Relaxed structures from a DFT study of the ligand transfer F* + SOCl2 → Cl* + SOFCl, which hands Cl to a top Zn atom (originally bonded to 4 F and 1 O) on fluorinated wurtzite ZnO(10-10), with 11.9 F per nm²

They can include metastable forms and reference structures, such as a clean host or a free molecule. Learned potentials proposed many of the starting structures, and made any amorphous part.

A slab (2 Cl, 32 F, 49 O, 1 S and 64 Zn atoms), relaxed in r2SCAN+rVV10 with the first 72 atoms held:
148
Lattice="12.232 0 0 -5.4269 10.9622 0 0 0 30" pbc="T T F"
F 7.604 2.604 6
F 3.189 5.344 6
F -1.225 8.085 6
F 6.592 10.825 6
F 5.708 0.108 6.566
F 1.293 2.848 6.566
F 9.11 5.589 6.566
F 4.696 8.329 6.566
Zn 0.763 1.065 7.164
Zn 8.58 3.806 7.164
Zn 4.166 6.546 7.164
Zn -0.249 9.287 7.164
Zn 6.806 1.475 7.353
Zn 2.391 4.216 7.353
Zn -2.023 6.957 7.353
Zn 5.794 9.697 7.353
O 2.419 0.333 7.753
O 10.237 3.073 7.753
O 5.822 5.814 7.753
O 1.407 8.554 7.753
F 8.484 0.379 7.923
F 4.069 3.119 7.923
F -0.345 5.86 7.923
F 7.472 8.6 7.923
O 11.643 0.29 8.563
Zn 10.093 1.431 8.645
O 7.228 3.031 8.563
Zn 5.678 4.171 8.645
O 2.813 5.771 8.563
Zn 1.264 6.912 8.645
O -1.601 8.512 8.563
Zn -3.151 9.652 8.645
Zn 3.641 1.34 8.679
Zn -0.774 4.081 8.679
Zn 7.043 6.822 8.679
Zn 2.629 9.562 8.679
F 5.519 0.695 8.988
F 1.105 3.436 8.988
F 8.922 6.176 8.988
F 4.507 8.917 8.988
Zn 12.2 0.006 10.413
Zn 7.785 2.747 10.413
Zn 3.371 5.487 10.413
Zn -1.044 8.228 10.413
O 9.46 1.704 10.505
O 5.045 4.444 10.505
O 0.63 7.185 10.505
O -3.784 9.925 10.505
O 3.331 1.725 10.573
O -1.083 4.466 10.573
O 6.734 7.206 10.573
O 2.319 9.947 10.573
Zn 6.114 0.017 10.766
Zn 1.699 2.757 10.766
Zn -2.716 5.498 10.766
Zn 5.102 8.238 10.766
Zn 9.171 0.023 11.44
Zn 10.832 2.724 11.447
Zn 4.756 2.763 11.44
Zn 0.342 5.504 11.44
Zn 6.417 5.465 11.447
Zn -4.073 8.244 11.44
Zn 2.002 8.205 11.447
Zn -2.412 10.946 11.447
O 0.27 1.677 11.48
O 6.446 1.766 11.519
O 8.087 4.417 11.48
O 2.031 4.507 11.519
O -2.384 7.247 11.519
O 3.673 7.158 11.48
O -0.742 9.898 11.48
O 5.433 9.988 11.519
O 2.483 0.294 13.342
O 8.668 0.393 13.308
Zn 0.796 1.317 13.339
O 10.298 3.036 13.34
O 4.251 3.126 13.316
O 5.889 5.768 13.347
O -0.16 5.875 13.302
Zn 4.211 6.81 13.343
O 1.467 8.52 13.34
O 7.647 8.608 13.306
Zn -0.216 9.554 13.349
Zn 6.985 1.41 13.38
Zn 2.573 4.149 13.376
Zn 8.611 4.068 13.351
Zn -1.842 6.885 13.373
Zn 5.973 9.634 13.378
Zn -0.503 4.124 14.04
Zn 2.903 9.6 14.04
Zn 3.905 1.383 14.07
Zn 7.321 6.855 14.054
O 5.544 0.345 14.217
O 1.127 3.072 14.196
O 8.956 5.821 14.214
O 4.539 8.564 14.215
O 11.679 0.336 14.345
O 7.274 3.067 14.35
O 2.853 5.821 14.318
O -1.572 8.555 14.326
Zn 9.998 1.375 14.43
Zn 5.596 4.097 14.431
Zn 1.175 6.848 14.418
Zn -3.249 9.586 14.411
F -1.082 4.839 15.803
F 6.722 7.534 15.832
F 2.302 10.271 15.819
F 3.283 2.019 15.862
Zn 1.395 2.696 16.085
Zn 9.27 5.445 16.116
Zn 4.836 8.185 16.11
Zn 0.419 10.933 16.114
Zn 0.066 0.063 16.197
Zn 7.943 2.792 16.208
Zn 3.482 5.533 16.172
Zn -0.929 8.261 16.169
O 9.478 1.64 16.283
O 5.016 4.378 16.275
O 0.621 7.136 16.265
O -3.807 9.879 16.258
F 1.808 4.511 16.74
F 6.303 1.737 16.882
F -2.559 7.233 16.89
F 5.272 9.954 16.901
O 8.028 4.466 17.043
O 0.256 1.692 17.129
O 3.642 7.172 17.067
O -0.772 9.902 17.055
Zn 8.982 0.078 17.433
Zn 4.629 2.836 17.494
Zn 0.186 5.564 17.463
Zn 7.999 8.327 17.466
Zn 1.971 7.89 17.645
Zn -2.432 10.623 17.618
Zn 6.38 5.185 17.652
Zn 10.832 2.357 17.857
F -0.975 4.234 18.221
F 2.481 9.666 18.244
F 3.649 1.384 18.278
F 6.911 6.966 18.265
F 9.652 1.202 18.847
F 5.44 3.975 18.835
F 1.027 6.662 18.815
F -3.477 9.509 18.822
Cl 2.1 3.677 19.696
S 1.193 1.774 19.864
O -0.229 2.017 19.99
Cl 1.88 1.292 21.75

A slab (2 Cl, 32 F, 49 O, 1 S and 64 Zn atoms), relaxed in r2SCAN+rVV10 with the first 72 atoms held:
148
Lattice="12.232 0 0 -5.4269 10.9622 0 0 0 30" pbc="T T F"
F 7.604 2.604 6
F 3.189 5.344 6
F -1.225 8.085 6
F 6.592 10.825 6
F 5.708 0.108 6.566
F 1.293 2.848 6.566
F 9.11 5.589 6.566
F 4.696 8.329 6.566
Zn 0.763 1.065 7.164
Zn 8.58 3.806 7.164
Zn 4.166 6.546 7.164
Zn -0.249 9.287 7.164
Zn 6.806 1.475 7.353
Zn 2.391 4.216 7.353
Zn -2.023 6.957 7.353
Zn 5.794 9.697 7.353
O 2.419 0.333 7.753
O 10.237 3.073 7.753
O 5.822 5.814 7.753
O 1.407 8.554 7.753
F 8.484 0.379 7.923
F 4.069 3.119 7.923
F -0.345 5.86 7.923
F 7.472 8.6 7.923
O 11.643 0.29 8.563
Zn 10.093 1.431 8.645
O 7.228 3.031 8.563
Zn 5.678 4.171 8.645
O 2.813 5.771 8.563
Zn 1.264 6.912 8.645
O -1.601 8.512 8.563
Zn -3.151 9.652 8.645
Zn 3.641 1.34 8.679
Zn -0.774 4.081 8.679
Zn 7.043 6.822 8.679
Zn 2.629 9.562 8.679
F 5.519 0.695 8.988
F 1.105 3.436 8.988
F 8.922 6.176 8.988
F 4.507 8.917 8.988
Zn 12.2 0.006 10.413
Zn 7.785 2.747 10.413
Zn 3.371 5.487 10.413
Zn -1.044 8.228 10.413
O 9.46 1.704 10.505
O 5.045 4.444 10.505
O 0.63 7.185 10.505
O -3.784 9.925 10.505
O 3.331 1.725 10.573
O -1.083 4.466 10.573
O 6.734 7.206 10.573
O 2.319 9.947 10.573
Zn 6.114 0.017 10.766
Zn 1.699 2.757 10.766
Zn -2.716 5.498 10.766
Zn 5.102 8.238 10.766
Zn 9.171 0.023 11.44
Zn 10.832 2.724 11.447
Zn 4.756 2.763 11.44
Zn 0.342 5.504 11.44
Zn 6.417 5.465 11.447
Zn -4.073 8.244 11.44
Zn 2.002 8.205 11.447
Zn -2.412 10.946 11.447
O 0.27 1.677 11.48
O 6.446 1.766 11.519
O 8.087 4.417 11.48
O 2.031 4.507 11.519
O -2.384 7.247 11.519
O 3.673 7.158 11.48
O -0.742 9.898 11.48
O 5.433 9.988 11.519
O 8.662 0.382 13.309
Zn 0.803 1.312 13.343
O 10.298 3.019 13.336
O 4.248 3.121 13.31
Zn 8.617 4.048 13.331
O 5.887 5.784 13.338
O -0.166 5.874 13.309
Zn 4.208 6.825 13.347
O 1.464 8.516 13.344
O 7.668 8.619 13.318
O 2.488 0.285 13.358
Zn 6.978 1.392 13.376
Zn 2.583 4.159 13.368
Zn -1.843 6.899 13.377
Zn -0.223 9.552 13.354
Zn 5.988 9.637 13.38
Zn -0.498 4.113 14.022
Zn 7.332 6.859 14.036
Zn 3.904 1.382 14.083
Zn 2.9 9.593 14.059
O 5.542 0.341 14.229
O 1.141 3.081 14.167
O 8.957 5.801 14.186
O 4.549 8.573 14.216
O 7.247 3.076 14.308
O 2.863 5.821 14.326
O -1.579 8.562 14.337
O 11.7 0.328 14.364
Zn 10.014 1.347 14.41
Zn 5.577 4.117 14.404
Zn 1.177 6.843 14.424
Zn -3.253 9.6 14.481
F -1.098 4.687 15.827
F 6.742 7.515 15.825
F 2.303 10.256 15.838
F 3.295 2.081 15.862
Zn 1.425 2.749 16.064
Zn 9.253 5.374 16.061
Zn 4.87 8.203 16.113
Zn 0.405 10.91 16.126
Zn 0.117 0.089 16.242
O 9.407 1.647 16.24
Zn 7.857 2.788 16.151
Zn 3.512 5.552 16.181
Zn -0.938 8.253 16.186
O 5.052 4.393 16.265
O 0.612 7.112 16.271
O -3.801 9.874 16.352
F 1.848 4.531 16.791
F -2.534 7.14 16.776
F 6.309 1.72 16.868
F 5.291 9.977 16.893
O 0.144 1.816 16.998
O 3.638 7.208 17.042
O 8.076 4.402 17.086
O -0.756 9.874 17.083
Zn 8.059 8.234 17.449
Zn 9.031 0.092 17.461
Zn 10.684 2.539 17.545
Zn 4.65 2.84 17.467
Zn 0.193 5.574 17.485
Zn 1.973 7.916 17.641
Zn 6.415 5.153 17.658
Zn -2.389 10.543 17.839
F 3.824 1.338 18.26
F -0.959 4.254 18.278
F 6.892 6.934 18.255
F 2.536 9.683 18.27
F 9.897 1.229 18.781
F 5.413 3.99 18.833
F 1.072 6.663 18.823
F -3.036 8.971 18.799
O 1.422 0.458 19.165
Cl 1.954 3.278 19.639
S 0.687 1.608 19.668
Cl 0.62 1.352 21.718

A slab (2 Cl, 32 F, 49 O, 1 S and 64 Zn atoms), relaxed in r2SCAN+rVV10 with the first 72 atoms held:
148
Lattice="12.232 0 0 -5.4269 10.9622 0 0 0 30" pbc="T T F"
F 7.604 2.604 6
F 3.189 5.344 6
F -1.225 8.085 6
F 6.592 10.825 6
F 5.708 0.108 6.566
F 1.293 2.848 6.566
F 9.11 5.589 6.566
F 4.696 8.329 6.566
Zn 0.763 1.065 7.164
Zn 8.58 3.806 7.164
Zn 4.166 6.546 7.164
Zn -0.249 9.287 7.164
Zn 6.806 1.475 7.353
Zn 2.391 4.216 7.353
Zn -2.023 6.957 7.353
Zn 5.794 9.697 7.353
O 2.419 0.333 7.753
O 10.237 3.073 7.753
O 5.822 5.814 7.753
O 1.407 8.554 7.753
F 8.484 0.379 7.923
F 4.069 3.119 7.923
F -0.345 5.86 7.923
F 7.472 8.6 7.923
O 11.643 0.29 8.563
Zn 10.093 1.431 8.645
O 7.228 3.031 8.563
Zn 5.678 4.171 8.645
O 2.813 5.771 8.563
Zn 1.264 6.912 8.645
O -1.601 8.512 8.563
Zn -3.151 9.652 8.645
Zn 3.641 1.34 8.679
Zn -0.774 4.081 8.679
Zn 7.043 6.822 8.679
Zn 2.629 9.562 8.679
F 5.519 0.695 8.988
F 1.105 3.436 8.988
F 8.922 6.176 8.988
F 4.507 8.917 8.988
Zn 12.2 0.006 10.413
Zn 7.785 2.747 10.413
Zn 3.371 5.487 10.413
Zn -1.044 8.228 10.413
O 9.46 1.704 10.505
O 5.045 4.444 10.505
O 0.63 7.185 10.505
O -3.784 9.925 10.505
O 3.331 1.725 10.573
O -1.083 4.466 10.573
O 6.734 7.206 10.573
O 2.319 9.947 10.573
Zn 6.114 0.017 10.766
Zn 1.699 2.757 10.766
Zn -2.716 5.498 10.766
Zn 5.102 8.238 10.766
Zn 9.171 0.023 11.44
Zn 10.832 2.724 11.447
Zn 4.756 2.763 11.44
Zn 0.342 5.504 11.44
Zn 6.417 5.465 11.447
Zn -4.073 8.244 11.44
Zn 2.002 8.205 11.447
Zn -2.412 10.946 11.447
O 0.27 1.677 11.48
O 6.446 1.766 11.519
O 8.087 4.417 11.48
O 2.031 4.507 11.519
O -2.384 7.247 11.519
O 3.673 7.158 11.48
O -0.742 9.898 11.48
O 5.433 9.988 11.519
O 2.478 0.296 13.34
O 8.667 0.39 13.307
Zn 0.794 1.329 13.346
O 10.301 3.035 13.342
O 4.25 3.131 13.309
O 5.883 5.772 13.342
O -0.164 5.876 13.303
Zn 4.2 6.805 13.348
O 1.467 8.521 13.336
O 7.648 8.608 13.306
Zn -0.218 9.553 13.348
Zn 6.99 1.414 13.379
Zn 2.571 4.148 13.377
Zn 8.615 4.067 13.351
Zn -1.845 6.891 13.377
Zn 5.972 9.63 13.376
Zn 3.909 1.38 14.049
Zn -0.507 4.127 14.048
Zn 7.318 6.855 14.049
Zn 2.904 9.6 14.042
O 5.547 0.346 14.209
O 1.127 3.083 14.217
O 8.954 5.821 14.213
O 4.538 8.56 14.215
O 11.678 0.334 14.335
O 2.84 5.817 14.333
O -1.572 8.56 14.334
Zn 9.997 1.371 14.433
O 7.278 3.068 14.352
Zn 5.6 4.099 14.419
Zn 1.167 6.859 14.414
Zn -3.253 9.591 14.418
F 3.3 2.037 15.83
F -1.083 4.85 15.813
F 6.72 7.522 15.83
F 2.28 10.24 15.824
Zn 1.405 2.695 16.104
Zn 9.258 5.444 16.115
Zn 4.837 8.177 16.11
Zn 0.409 10.935 16.105
Zn 0.051 0.051 16.189
Zn 7.955 2.787 16.213
Zn 3.474 5.531 16.183
Zn -0.941 8.29 16.19
O 9.468 1.618 16.279
O 5.019 4.389 16.256
O 0.618 7.16 16.261
O -3.817 9.872 16.262
F 6.289 1.739 16.878
F 1.86 4.464 16.886
F -2.553 7.227 16.889
F 5.264 9.946 16.901
O 0.261 1.671 17.117
O 8.025 4.46 17.051
O 3.636 7.174 17.069
O -0.805 9.944 17.062
Zn 8.977 0.082 17.43
Zn 4.618 2.83 17.446
Zn 0.192 5.596 17.435
Zn 7.998 8.315 17.466
Zn 6.369 5.174 17.649
Zn -2.469 10.657 17.643
Zn 1.976 7.904 17.656
Zn 10.895 2.321 17.946
F -0.882 4.228 18.232
F 3.511 1.478 18.258
F 6.904 6.953 18.262
F 2.478 9.678 18.257
F 5.39 3.968 18.814
F 1.012 6.684 18.814
F -3.44 9.458 18.821
F 9.632 1.208 18.857
O -0.265 2.138 19.974
S 1.14 2.519 19.974
Cl 2.098 1.13 21.161
Cl 1.312 4.178 21.192

A slab (1 Cl, 31 F, 48 O and 64 Zn atoms), relaxed in r2SCAN+rVV10 with the first 72 atoms held:
144
Lattice="12.232 0 0 -5.4269 10.9622 0 0 0 30" pbc="T T F"
F 7.604 2.604 6
F 3.189 5.344 6
F -1.225 8.085 6
F 6.592 10.825 6
F 5.708 0.108 6.566
F 1.293 2.848 6.566
F 9.11 5.589 6.566
F 4.696 8.329 6.566
Zn 0.763 1.065 7.164
Zn 8.58 3.806 7.164
Zn 4.166 6.546 7.164
Zn -0.249 9.287 7.164
Zn 6.806 1.475 7.353
Zn 2.391 4.216 7.353
Zn -2.023 6.957 7.353
Zn 5.794 9.697 7.353
O 2.419 0.333 7.753
O 10.237 3.073 7.753
O 5.822 5.814 7.753
O 1.407 8.554 7.753
F 8.484 0.379 7.923
F 4.069 3.119 7.923
F -0.345 5.86 7.923
F 7.472 8.6 7.923
O 11.643 0.29 8.563
Zn 10.093 1.431 8.645
O 7.228 3.031 8.563
Zn 5.678 4.171 8.645
O 2.813 5.771 8.563
Zn 1.264 6.912 8.645
O -1.601 8.512 8.563
Zn -3.151 9.652 8.645
Zn 3.641 1.34 8.679
Zn -0.774 4.081 8.679
Zn 7.043 6.822 8.679
Zn 2.629 9.562 8.679
F 5.519 0.695 8.988
F 1.105 3.436 8.988
F 8.922 6.176 8.988
F 4.507 8.917 8.988
Zn 12.2 0.006 10.413
Zn 7.785 2.747 10.413
Zn 3.371 5.487 10.413
Zn -1.044 8.228 10.413
O 9.46 1.704 10.505
O 5.045 4.444 10.505
O 0.63 7.185 10.505
O -3.784 9.925 10.505
O 3.331 1.725 10.573
O -1.083 4.466 10.573
O 6.734 7.206 10.573
O 2.319 9.947 10.573
Zn 6.114 0.017 10.766
Zn 1.699 2.757 10.766
Zn -2.716 5.498 10.766
Zn 5.102 8.238 10.766
Zn 9.171 0.023 11.44
Zn 10.832 2.724 11.447
Zn 4.756 2.763 11.44
Zn 0.342 5.504 11.44
Zn 6.417 5.465 11.447
Zn -4.073 8.244 11.44
Zn 2.002 8.205 11.447
Zn -2.412 10.946 11.447
O 0.27 1.677 11.48
O 6.446 1.766 11.519
O 8.087 4.417 11.48
O 2.031 4.507 11.519
O -2.384 7.247 11.519
O 3.673 7.158 11.48
O -0.742 9.898 11.48
O 5.433 9.988 11.519
O 2.489 0.275 13.337
O 8.649 0.383 13.336
Zn 0.792 1.288 13.334
O 10.32 3.017 13.301
O 4.279 3.148 13.315
O -0.181 5.844 13.33
O 5.865 5.79 13.33
O 1.45 8.479 13.341
O 7.642 8.662 13.296
Zn -0.214 9.546 13.345
Zn 6.976 1.435 13.377
Zn 8.67 4.092 13.353
Zn 2.579 4.156 13.381
Zn 4.168 6.802 13.356
Zn -1.833 6.891 13.375
Zn 5.958 9.663 13.377
Zn 3.871 1.412 14.05
Zn 7.277 6.907 13.984
Zn 2.875 9.57 14.017
Zn -0.441 4.079 14.121
O 5.529 0.362 14.19
O 1.214 2.987 14.157
O 8.904 5.884 14.189
O 4.535 8.571 14.201
O 7.303 3.093 14.346
O -1.581 8.568 14.335
O 11.637 0.356 14.357
Zn 9.977 1.411 14.403
Zn 5.603 4.13 14.428
O 2.871 5.798 14.402
Zn -3.254 9.602 14.434
Zn 1.155 6.795 14.486
F -1.837 4.125 15.638
F 6.779 7.576 15.812
F 2.221 10.19 15.828
F 3.348 2.017 15.872
F 0.572 4.766 15.858
Zn 5.736 0.039 16.08
Zn 1.508 2.909 16.137
Zn 9.06 5.556 16.094
Zn 4.911 8.208 16.08
Zn 0.124 0.178 16.19
Zn 7.826 2.872 16.224
Zn -0.949 8.345 16.182
O 5.11 4.449 16.279
Zn 3.529 5.58 16.267
O 0.67 7.342 16.303
O -3.804 9.945 16.286
O 9.397 1.663 16.375
F 6.27 1.757 16.884
F -2.57 7.266 16.862
F 5.302 10.011 16.883
O 0.172 1.869 16.982
O 3.655 7.295 17.048
Zn -1.395 2.885 17.149
O -0.781 9.959 17.113
Zn 8.97 0.026 17.181
O 8.053 4.464 17.181
Zn 4.565 2.902 17.534
Zn 8 8.379 17.473
Zn 0.325 5.793 17.572
Zn 2.021 8.086 17.625
Zn 6.386 5.202 17.719
Zn -2.436 10.682 17.7
Cl 2.405 4.261 17.933
F -1.035 4.542 18.117
F 3.611 1.423 18.346
F 6.885 7.019 18.253
F 2.661 9.829 18.333
F -3.443 9.482 18.848
F 5.513 3.934 18.878
F 1.024 6.998 18.897

A molecule (1 Cl, 1 F, 1 O and 1 S atoms), relaxed in r2SCAN+rVV10:
4
pbc="F F F"
F -0.768 1.046 0.642
S 0.421 0.345 -0.182
O -0.126 -0.007 -1.454
Cl 0.473 -1.384 0.993
